Relaxed point defects in Y2Dy3Pd2Pb (I4cm)

Each is one defect in a periodic cell, named by the atoms that it adds and removes. Nearby atoms may have rearranged, and its site needn't be the most stable one. Unless it was free, the lattice is the bulk crystal's, which may come from another functional.

One interstitial H atom (Dy6HPb2Pd4Y4), relaxed in r2SCAN with the lattice free:
17
Lattice="-7.8008 -0.0037 0 -0.0037 -7.8008 0 3.8986 -3.8986 6.8222" pbc="T T T"
Pd -2.838 -6.755 0.007
Dy -3.897 -3.915 0.002
Pd -4.956 -1.075 0.007
Dy -7.795 -0.016 0.002
Y -1.206 -5.123 1.928
Y -6.587 -2.707 1.928
Y -5.125 -6.588 1.956
Y -2.668 -1.241 1.956
H -3.899 -7.815 3.427
Pb 0.002 -7.814 3.425
Pb -3.897 -3.915 3.425
Dy -1.203 -10.511 4.941
Dy 2.683 -9.031 4.915
Dy -2.679 -6.596 4.915
Dy 1.207 -5.116 4.941
Pd -2.837 -8.877 6.805
Pd 2.841 -6.75 6.805
